Relaxed crystal structures

La6N5F (C2/m), relaxed in r2SCAN:
{"group": "C2/m", "cell": {"a": 6.476, "b": 11.221, "c": 6.465, "beta": 109.62}, "sites": [["La", "4i", 0.2374, 0, 0.7609], ["La", "8j", 0.2417, 0.1739, 0.2455], ["N", "2a", 0, 0, 0], ["N", "4g", 0, 0.3278, 0], ["N", "4h", 0, 0.1652, 0.5], ["F", "2d", 0, 0.5, 0.5]]}

Ca4N2F (R-3m), relaxed in r2SCAN:
{"group": "R-3m", "cell": {"a": 3.55, "c": 36.324}, "sites": [["Ca", "6c", 0, 0, 0.1124], ["Ca", "6c", 0, 0, 0.3771], ["N", "6c", 0, 0, 0.2554], ["F", "3a", 0, 0, 0]]}

La2NF (R-3m), relaxed in r2SCAN:
{"group": "R-3m", "cell": {"a": 3.683, "c": 18.696}, "sites": [["La", "6c", 0, 0, 0.2597], ["N", "3a", 0, 0, 0], ["F", "3b", 0, 0, 0.5]]}

La2NF (I41/amd), relaxed in r2SCAN:
{"group": "I4_1/amd", "origin": 1, "cell": {"a": 5.268, "c": 10.449}, "sites": [["N", "4a", 0, 0, 0], ["F", "4b", 0, 0, 0.5], ["La", "8e", 0, 0, 0.2373]]}

Y2NF (R-3m), relaxed in r2SCAN:
{"group": "R-3m", "cell": {"a": 3.493, "c": 17.448}, "sites": [["Y", "6c", 0, 0, 0.2618], ["N", "3a", 0, 0, 0], ["F", "3b", 0, 0, 0.5]]}

Y2NF (R-3m), relaxed in r2SCAN:
{"group": "R-3m", "cell": {"a": 3.516, "c": 37.773}, "sites": [["Y", "6c", 0, 0, 0.1225], ["Y", "6c", 0, 0, 0.3849], ["N", "6c", 0, 0, 0.2421], ["F", "6c", 0, 0, 0.314]]}

Ac2NF (R-3m), relaxed in r2SCAN:
{"group": "R-3m", "cell": {"a": 3.868, "c": 19.406}, "sites": [["Ac", "6c", 0, 0, 0.2591], ["N", "3a", 0, 0, 0], ["F", "3b", 0, 0, 0.5]]}

Th6N5F (C2/m), relaxed in PBEsol:
{"group": "C2/m", "cell": {"a": 6.268, "b": 10.859, "c": 6.251, "beta": 109.59}, "sites": [["Th", "4i", 0.2423, 0, 0.759], ["Th", "8j", 0.2439, 0.1717, 0.2467], ["N", "2a", 0, 0, 0], ["N", "4g", 0, 0.3296, 0], ["N", "4h", 0, 0.1657, 0.5], ["F", "2d", 0, 0.5, 0.5]]}

La2NF (Fd-3m), relaxed in r2SCAN:
{"group": "Fd-3m", "origin": 2, "cell": {"a": 10.529}, "sites": [["N", "16c", 0, 0, 0], ["F", "16d", 0.5, 0.5, 0.5], ["La", "32e", 0.2411, 0.2411, 0.2411]]}

Ac6N5F (C2/m), relaxed in PBEsol:
{"group": "C2/m", "cell": {"a": 6.685, "b": 11.591, "c": 6.677, "beta": 109.72}, "sites": [["Ac", "4i", 0.2381, 0, 0.7603], ["Ac", "8j", 0.2433, 0.1729, 0.2463], ["N", "2a", 0, 0, 0], ["N", "4g", 0, 0.3248, 0], ["N", "4h", 0, 0.1635, 0.5], ["F", "2d", 0, 0.5, 0.5]]}

La4N2F (R-3m), relaxed in PBEsol:
{"group": "R-3m", "cell": {"a": 3.632, "c": 38.616}, "sites": [["La", "6c", 0, 0, 0.1164], ["La", "6c", 0, 0, 0.3777], ["N", "6c", 0, 0, 0.2539], ["F", "3a", 0, 0, 0]]}

La4N2F (P-3m1), relaxed in PBEsol:
{"group": "P-3m1", "cell": {"a": 3.629, "c": 12.834}, "sites": [["La", "2d", "1/3", "2/3", 0.1332], ["La", "2c", 0, 0, 0.35], ["N", "2d", "1/3", "2/3", 0.7604], ["F", "1a", 0, 0, 0]]}

Pr4N2F (R-3m), relaxed in PBEsol:
{"group": "R-3m", "cell": {"a": 3.632, "c": 37.381}, "sites": [["Pr", "6c", 0, 0, 0.1188], ["Pr", "6c", 0, 0, 0.3788], ["N", "6c", 0, 0, 0.253], ["F", "3a", 0, 0, 0]]}

Pr12N7F2 (C2/m), relaxed in r2SCAN:
{"group": "C2/m", "cell": {"a": 6.351, "b": 11.059, "c": 12.773, "beta": 102.27}, "sites": [["Pr", "4i", 0.3745, 0, 0.1305], ["Pr", "8j", 0.3968, 0.341, 0.1305], ["Pr", "4i", 0.1546, 0, 0.3591], ["Pr", "8j", 0.1514, 0.3333, 0.3533], ["N", "2a", 0, 0, 0], ["N", "4i", 0.7722, 0, 0.2381], ["N", "8j", 0.7677, 0.3349, 0.238], ["F", "4g", 0, 0.3332, 0]]}

La6N5F (C2/c), relaxed in r2SCAN:
{"group": "C2/c", "cell": {"a": 6.478, "b": 11.217, "c": 12.374, "beta": 100.12}, "sites": [["La", "8f", 0.1322, 0.2577, 0.1231], ["La", "8f", 0.1101, 0.5833, 0.1228], ["La", "8f", 0.1308, 0.9091, 0.1191], ["N", "8f", 0.2578, 0.0858, -0.0003], ["N", "4d", 0.25, 0.25, 0.5], ["N", "4e", 0, 0.4169, 0.25], ["N", "4e", 0, 0.7517, 0.25], ["F", "4e", 0, 0.082, 0.25]]}

La6N5F (P3112), relaxed in r2SCAN:
{"group": "P3_112", "cell": {"a": 6.48, "c": 18.252}, "sites": [["La", "6c", 0.1119, 0.2374, 0.4205], ["La", "6c", 0.4604, 0.8891, 0.4179], ["La", "6c", 0.7643, 0.5416, 0.4181], ["F", "3a", 0.1102, 0.8898, "1/3"], ["N", "3a", 0.4447, 0.5553, "1/3"], ["N", "3a", 0.7795, 0.2205, "1/3"], ["N", "3b", 0.1155, 0.8845, "5/6"], ["N", "3b", 0.4443, 0.5557, "5/6"], ["N", "3b", 0.7722, 0.2278, "5/6"]]}
